Relaxed point defects in CdZn3O4 (Pmn21)

Each is one defect in a periodic cell, named by the atoms that it adds and removes. Nearby atoms may have rearranged, and its site needn't be the most stable one. Unless it was free, the lattice is the bulk crystal's, which may come from another functional.

Li in place of one Zn atom (Cd20LiO80Zn59, charge -1), loosely relaxed in r2SCAN+rVV10:
160
Lattice="-13.2701 0 0 -6.6351 -5.7389 10.6414 -6.6351 11.4779 5.3207" pbc="T T T"
O -14.784 1.985 1.956
O -11.749 1.986 1.957
O -8.192 1.967 1.967
O -5.074 1.965 1.968
O -6.637 -0.907 2.229
O -13.271 -0.908 2.276
Cd -10.014 0.942 2.666
Cd -3.249 0.942 2.666
Li -13.266 1.047 2.683
Zn -6.634 1.022 2.668
Zn -14.901 3.77 2.655
Zn -11.633 3.773 2.655
Zn -8.29 3.799 2.653
Zn -4.978 3.798 2.654
O -15.061 -2.003 4.623
O -11.484 -2.004 4.626
O -8.415 -1.985 4.613
O -4.861 -1.985 4.611
O -6.635 1.144 4.634
O -13.269 1.168 4.627
O -15.065 3.77 4.621
O -11.477 3.771 4.622
O -8.411 3.76 4.616
O -4.863 3.76 4.617
O -13.271 6.888 4.639
O -6.637 6.879 4.626
O -18.158 9.515 4.619
O -15.057 9.499 4.62
O -11.485 9.499 4.619
O -8.385 9.515 4.619
O -16.592 0.909 4.896
O -9.947 0.909 4.896
O -16.597 6.664 4.884
O -9.945 6.664 4.884
Cd -13.273 -0.895 5.234
Zn -16.588 -1.017 5.323
Zn -9.958 -1.017 5.326
Cd -6.638 -0.936 5.318
Zn -14.914 1.923 5.29
Zn -11.624 1.923 5.291
Zn -8.307 1.933 5.315
Zn -4.962 1.931 5.315
Zn -16.597 4.736 5.329
Zn -9.946 4.736 5.33
Cd -13.271 4.802 5.31
Cd -6.637 4.807 5.334
Zn -18.247 7.688 5.317
Zn -14.945 7.673 5.318
Zn -11.597 7.672 5.316
Zn -8.297 7.688 5.319
Zn -16.604 10.464 5.332
Cd -13.271 10.535 5.327
Zn -9.939 10.464 5.331
Cd -6.637 10.592 5.419
O -14.812 -3.766 7.282
O -11.729 -3.769 7.284
O -8.171 -3.75 7.258
O -5.1 -3.752 7.256
O -16.589 -1.145 7.289
O -9.954 -1.145 7.291
O -18.368 1.987 7.279
O -14.814 1.988 7.271
O -11.725 1.988 7.272
O -8.171 1.989 7.28
O -16.592 4.608 7.295
O -9.947 4.608 7.296
O -18.369 7.723 7.276
O -14.81 7.73 7.276
O -11.732 7.73 7.274
O -8.174 7.723 7.277
O -16.592 10.334 7.295
O -9.953 10.334 7.294
O -13.27 -0.917 7.499
O -6.635 -0.907 7.536
O -13.269 4.833 7.537
O -19.904 4.833 7.554
Zn -18.26 -1.934 7.972
Zn -14.91 -1.928 7.961
Zn -11.632 -1.931 7.962
Zn -8.282 -1.931 7.973
Cd -16.588 0.933 7.974
Cd -9.951 0.934 7.976
Zn -13.269 1.005 7.956
Zn -6.635 1.014 7.993
Zn -18.257 3.811 7.98
Zn -14.919 3.809 7.964
Zn -11.62 3.81 7.964
Zn -8.282 3.812 7.982
Cd -16.589 6.686 7.987
Cd -9.955 6.687 7.987
Zn -19.907 6.762 7.993
Zn -13.271 6.758 7.974
Zn -18.282 9.565 7.981
Zn -14.925 9.558 7.976
Zn -11.62 9.559 7.973
Zn -8.262 9.567 7.978
O -6.633 -4.594 9.918
O -18.13 -1.986 9.926
O -15.049 -1.995 9.927
O -11.493 -1.996 9.929
O -8.412 -1.985 9.927
O -13.269 1.126 9.933
O -18.127 3.747 9.941
O -15.052 3.745 9.924
O -11.488 3.746 9.925
O -8.413 3.748 9.942
O -13.273 6.878 9.936
O -13.268 -4.601 9.967
O -19.905 1.125 9.96
O -19.906 6.867 9.959
O -16.595 -4.832 10.201
O -9.942 -4.831 10.201
O -16.586 0.901 10.198
O -9.951 0.902 10.199
O -16.587 6.638 10.206
O -9.956 6.64 10.206
Zn -14.949 -3.82 10.645
Zn -11.588 -3.821 10.647
Zn -16.59 -1.028 10.645
Zn -9.953 -1.028 10.647
Cd -13.271 -0.947 10.638
Zn -21.575 1.92 10.639
Zn -18.233 1.918 10.639
Zn -14.935 1.919 10.626
Zn -11.604 1.92 10.627
Zn -16.584 4.713 10.649
Zn -9.957 4.715 10.65
Cd -13.27 4.795 10.615
Zn -21.575 7.66 10.645
Zn -18.237 7.659 10.646
Zn -14.941 7.666 10.625
Zn -11.604 7.666 10.623
Zn -18.257 -3.808 10.677
Zn -8.279 -3.807 10.676
Cd -19.906 -0.953 10.662
Cd -19.905 4.79 10.655
O -16.587 -1.136 12.611
O -9.949 -1.138 12.613
O -21.445 1.992 12.6
O -18.361 1.991 12.599
O -14.802 1.985 12.589
O -11.733 1.985 12.59
O -23.232 4.598 12.614
O -16.577 4.597 12.613
O -13.27 4.832 12.832
O -19.902 -0.894 12.881
O -13.268 -0.921 12.86
O -19.905 4.828 12.876
Cd -23.223 0.938 13.302
Cd -16.582 0.94 13.303
Zn -19.903 1.025 13.314
Zn -13.267 1.006 13.303
Zn -21.561 3.816 13.302
Zn -18.249 3.816 13.301
Zn -14.903 3.81 13.303
Zn -11.637 3.812 13.303
Cd -23.238 6.679 13.306
Cd -16.573 6.677 13.307
Zn -19.907 6.755 13.323
Zn -13.271 6.752 13.291

Li in place of one Zn atom (Cd20LiO80Zn59, charge +1), relaxed in r2SCAN+rVV10:
160
Lattice="-13.2701 0 0 -6.6351 -5.7389 10.6414 -6.6351 11.4779 5.3207" pbc="T T T"
O -14.035 2.197 1.801
O -12.496 2.199 1.799
O -8.209 1.984 1.956
O -5.065 1.985 1.954
O -13.271 -0.97 2.238
O -6.636 -0.891 2.22
Cd -9.933 0.905 2.654
Cd -3.349 0.9 2.658
Zn -6.636 1.031 2.66
Zn -8.29 3.825 2.655
Zn -4.976 3.824 2.655
Zn -14.821 3.892 2.669
Zn -11.715 3.896 2.669
Li -13.27 0.776 2.853
O -15.062 -2.01 4.628
O -11.481 -2.011 4.629
O -8.416 -1.961 4.607
O -4.856 -1.961 4.608
O -6.634 1.156 4.619
O -15.023 3.737 4.59
O -11.519 3.74 4.591
O -8.418 3.76 4.604
O -4.853 3.759 4.604
O -6.636 6.859 4.619
O -18.136 9.472 4.602
O -15.069 9.518 4.622
O -11.474 9.518 4.623
O -8.406 9.474 4.602
O -13.269 1.093 4.667
O -13.271 6.908 4.652
O -16.565 0.926 4.831
O -9.975 0.927 4.829
O -16.578 6.629 4.852
O -9.964 6.631 4.854
Zn -16.577 -1.013 5.329
Cd -13.271 -0.965 5.312
Zn -9.966 -1.012 5.326
Cd -6.636 -0.924 5.315
Zn -14.889 1.913 5.32
Zn -11.65 1.916 5.319
Zn -8.31 1.939 5.311
Zn -4.96 1.939 5.313
Zn -16.572 4.706 5.315
Zn -9.969 4.708 5.316
Cd -13.272 4.83 5.34
Cd -6.636 4.792 5.333
Zn -18.234 7.643 5.303
Zn -8.308 7.645 5.304
Zn -14.959 7.681 5.313
Zn -11.584 7.681 5.314
Zn -16.625 10.452 5.324
Cd -13.272 10.531 5.32
Zn -9.918 10.453 5.325
Cd -6.635 10.503 5.381
O -14.827 -3.767 7.304
O -11.712 -3.77 7.306
O -8.18 -3.744 7.268
O -5.09 -3.744 7.269
O -16.589 -1.118 7.289
O -9.949 -1.119 7.287
O -18.353 1.988 7.263
O -14.814 1.987 7.28
O -11.724 1.985 7.279
O -8.184 1.988 7.262
O -16.578 4.59 7.273
O -9.96 4.59 7.274
O -18.356 7.685 7.262
O -14.82 7.738 7.272
O -11.723 7.737 7.273
O -8.184 7.685 7.263
O -16.625 10.347 7.295
O -9.92 10.345 7.297
O -13.269 -0.921 7.55
O -6.633 -0.887 7.536
O -19.904 4.82 7.549
O -13.269 4.844 7.553
Zn -18.261 -1.913 7.954
Zn -14.921 -1.922 7.965
Zn -11.617 -1.924 7.963
Zn -8.275 -1.912 7.953
Cd -16.586 0.951 8.005
Zn -13.269 1.008 7.967
Cd -9.952 0.95 8.003
Zn -6.633 1.041 7.973
Zn -18.248 3.815 7.976
Zn -14.917 3.808 7.979
Zn -11.622 3.807 7.977
Zn -8.29 3.814 7.976
Zn -19.905 6.746 7.996
Cd -16.58 6.658 7.986
Cd -9.961 6.659 7.986
Zn -13.272 6.778 7.985
Zn -18.288 9.5 7.99
Zn -8.254 9.502 7.99
Zn -14.924 9.555 7.971
Zn -11.621 9.553 7.973
O -6.636 -4.698 9.839
O -18.156 -1.979 9.923
O -15.057 -1.987 9.93
O -11.483 -1.988 9.928
O -8.382 -1.98 9.923
O -13.27 1.137 9.937
O -19.905 1.189 9.936
O -15.059 3.745 9.934
O -11.481 3.744 9.933
O -18.117 3.773 9.935
O -8.424 3.772 9.935
O -13.272 -4.595 9.971
O -19.905 6.879 9.965
O -13.271 6.894 9.952
O -16.595 0.896 10.226
O -9.945 0.895 10.225
O -16.581 6.646 10.203
O -9.96 6.647 10.203
O -16.661 -4.793 10.323
O -9.881 -4.792 10.325
Zn -18.339 -3.807 10.534
Zn -8.203 -3.808 10.54
Zn -14.947 -3.802 10.626
Zn -11.595 -3.803 10.625
Zn -16.602 -1.029 10.628
Zn -9.938 -1.031 10.627
Cd -19.905 -0.878 10.628
Cd -13.269 -0.939 10.616
Zn -14.936 1.923 10.631
Zn -11.604 1.922 10.631
Zn -21.582 1.951 10.634
Zn -18.229 1.952 10.635
Cd -19.906 4.797 10.648
Cd -13.269 4.799 10.593
Zn -14.949 7.683 10.623
Zn -11.593 7.682 10.624
Zn -16.579 4.73 10.663
Zn -9.963 4.731 10.661
Zn -21.581 7.649 10.656
Zn -18.229 7.648 10.658
O -16.648 -1.231 12.596
O -9.888 -1.236 12.596
O -14.82 1.95 12.592
O -11.716 1.949 12.592
O -21.473 2.023 12.594
O -18.337 2.024 12.594
O -23.243 4.629 12.631
O -16.566 4.629 12.633
O -13.268 -0.93 12.842
O -19.905 -0.751 12.845
O -13.269 4.785 12.806
O -19.905 4.835 12.877
Zn -13.271 6.707 13.2
Cd -23.207 0.887 13.274
Cd -16.601 0.892 13.275
Zn -13.267 1.002 13.302
Zn -19.905 1.144 13.331
Zn -21.572 3.841 13.299
Zn -18.239 3.842 13.301
Zn -14.907 3.784 13.287
Zn -11.63 3.783 13.287
Zn -19.906 6.759 13.316
Cd -23.245 6.688 13.356
Cd -16.564 6.688 13.358
